Relaxed structures: R-3m RbLuS2(0001) on P63/mmc InSe(0001)

2 cells of RbLuS2(0001) on 2 of InSe(0001), with [11-20] along [11-20]; the film is strained by +1.9% and +1.9% in the plane and −0.9% along its normal. The learned potential PET-MAD placed the film on the substrate, for up to three pairs of terminations. DFT then relaxed up to 6 Å on each side of the interface, with the rest of the substrate held and the rest of the film rigid, and the same atoms of each slab alone.

The interface (12 In, 6 Lu, 6 Rb, 12 S and 12 Se atoms), relaxed in r2SCAN+rVV10:
48
Lattice="4.0256 0 0 0 6.9726 0 0 0 60.48" pbc="T T F"
Se 0.006 2.33 6.708
Se 2.019 5.816 6.708
In 2.019 1.17 7.977
In 0.006 4.656 7.977
In 2.013 1.162 10.775
In 0 4.648 10.775
Se 0 2.324 12.043
Se 2.013 5.81 12.043
Se 2.013 1.162 15.172
Se 0 4.648 15.172
In 0 2.324 16.439
In 2.013 5.81 16.439
In 0 2.324 19.23
In 2.013 5.81 19.23
Se 2.013 1.162 20.498
Se 0 4.648 20.498
Se 0 2.324 23.627
Se 2.013 5.81 23.627
In 2.013 1.165 24.894
In 0 4.646 24.873
In 0.003 4.619 27.647
In 2.015 1.181 27.685
Se 2.015 5.801 28.925
Se 0.002 2.324 28.979
Rb 0.002 4.701 31.879
S 0.001 2.384 33.971
S 2.014 5.861 33.963
Lu 0.001 0.078 35.337
Lu 2.014 3.52 35.368
S 2.014 1.205 36.776
S 0.001 4.713 36.774
Rb 0.001 2.377 39.101
Rb 2.014 5.863 39.101
S 4.025 0.053 41.461
S 2.012 3.54 41.461
Lu 2.014 1.214 42.869
Lu 0.001 4.701 42.869
S 0 2.378 44.275
S 2.013 5.864 44.275
Rb 0.001 0.053 46.632
Rb 2.014 3.539 46.632
S 2.011 1.227 48.931
S 4.024 4.689 48.932
Lu 2.008 5.886 50.344
Lu 4.022 2.358 50.374
S 0 0.052 51.771
S 2.011 3.541 51.785
Rb 4.025 4.724 53.828

The strained slab of R-3m RbLuS2(0001) alone (6 Lu, 6 Rb and 12 S atoms), relaxed in r2SCAN+rVV10:
24
Lattice="4.0256 0 0 0 6.9726 0 0 0 35.84" pbc="T T F"
Rb 0.005 4.677 6.985
S 0.005 2.37 9
S 2.018 5.854 8.987
Lu 0.005 0.072 10.388
Lu 2.018 3.507 10.42
S 2.018 1.195 11.811
S 0.005 4.707 11.813
Rb 0.005 2.37 14.151
Rb 2.018 5.856 14.151
S 0.003 0.047 16.511
S 2.016 3.533 16.511
Lu 2.017 1.208 17.919
Lu 0.004 4.694 17.919
S 0.004 2.371 19.325
S 2.017 5.857 19.325
Rb 0.005 0.046 21.682
Rb 2.018 3.532 21.682
S 2.015 1.22 23.981
S 0.002 4.683 23.981
Lu 0 2.352 25.424
Lu 2.012 5.879 25.394
S 0.004 0.046 26.821
S 2.015 3.535 26.835
Rb 0.003 4.717 28.878
